Relaxed point defects in PbSnTe2 (R-3m)

Each is one defect in a periodic cell, named by the atoms that it adds and removes. Nearby atoms may have rearranged, and its site needn't be the most stable one. Unless it was free, the lattice is the bulk crystal's, which may come from another functional.

Te in place of one Sn atom (Pb24Sn23Te49, charge +2), relaxed in r2SCAN+rVV10:
96
Lattice="4.534 -13.0884 -7.4071 9.0679 -10.4707 7.4071 -11.3349 -11.7796 0" pbc="T T T"
Pb -6.771 -24.843 -7.368
Te -4.548 -23.562 -5.512
Te -2.265 -19.635 -5.481
Te 2.261 -19.634 -5.495
Te -0.002 -15.705 -5.485
Te 4.532 -15.703 -5.498
Te 2.273 -11.776 -5.495
Sn -0.005 -26.188 -3.702
Sn 2.284 -22.263 -3.702
Sn -2.236 -22.234 -3.679
Sn -4.564 -18.342 -3.724
Sn 0.006 -18.324 -3.717
Sn 4.531 -18.326 -3.706
Sn -2.262 -14.387 -3.708
Sn 2.266 -14.396 -3.704
Sn 6.793 -14.403 -3.695
Sn 0.007 -10.472 -3.699
Sn 4.532 -10.474 -3.688
Te -0.017 -28.772 -1.888
Te -2.271 -24.873 -1.927
Te 2.285 -24.869 -1.919
Te 6.862 -24.912 -1.948
Te 0.008 -20.95 -1.92
Te -4.537 -20.937 -1.918
Te 4.534 -20.95 -1.911
Te 9.075 -20.94 -1.911
Te -6.792 -17.037 -1.892
Te -2.252 -17.01 -1.893
Te 2.263 -17.017 -1.915
Te 6.806 -17.021 -1.918
Te -4.539 -13.091 -1.92
Te 0.007 -13.089 -1.907
Te 4.533 -13.087 -1.917
Te -2.274 -9.155 -1.913
Te 2.275 -9.158 -1.91
Te 0.001 -5.237 -1.905
Pb 4.541 -31.393 -0.007
Pb -2.249 -27.503 -0.039
Pb 2.277 -27.487 0
Pb 6.796 -27.496 0.037
Pb -4.53 -23.551 -0.034
Pb -0.008 -23.558 0.001
Pb 9.078 -23.565 0.006
Pb 4.516 -23.546 0.041
Pb -2.27 -19.656 0.004
Pb 11.332 -19.652 -0.002
Pb -6.799 -19.596 -0.021
Pb 2.271 -19.616 0.003
Pb 6.803 -19.632 -0.001
Pb -4.544 -15.689 0.002
Pb -0.031 -15.737 -0.041
Pb 4.525 -15.702 -0.007
Pb -6.79 -11.799 0.002
Pb -2.251 -11.795 0.001
Pb 2.261 -11.775 -0.014
Pb -4.536 -7.892 0.025
Pb 0.001 -7.855 0.001
Pb -2.26 -3.928 0.018
Pb 2.255 -3.914 0.002
Te 2.267 -30.095 1.919
Te -0.017 -26.175 1.92
Te 4.54 -26.171 1.93
Te -2.256 -22.254 1.917
Te 2.284 -22.272 1.896
Te 6.799 -22.24 1.92
Te -4.527 -18.327 1.916
Te -0.004 -18.318 1.919
Te 4.53 -18.322 1.909
Te 9.066 -18.315 1.916
Te -6.796 -14.39 1.923
Te -2.268 -14.389 1.919
Te 0.002 -10.468 1.91
Te 4.544 -10.548 1.942
Te -4.539 -10.446 1.895
Te 2.275 -6.551 1.918
Te 2.343 -14.356 1.965
Te 6.742 -14.354 1.954
Sn -2.237 -24.887 3.714
Sn 2.268 -24.858 3.706
Sn -4.524 -20.915 3.708
Sn -0.02 -20.95 3.714
Sn 4.536 -20.925 3.707
Sn -2.244 -17.01 3.694
Sn 2.259 -17.045 3.697
Sn 6.819 -17.042 3.703
Sn 11.325 -17.003 3.703
Sn -0.027 -13.075 3.695
Te 4.533 -13.094 3.705
Sn 2.25 -9.139 3.707
Sn 4.536 -5.254 3.701
Te 6.728 -11.819 5.443
Te 0.003 -23.565 5.49
Te -2.263 -19.638 5.491
Te 2.263 -19.628 5.492
Te -0.011 -15.704 5.492
Te 4.524 -15.628 5.468
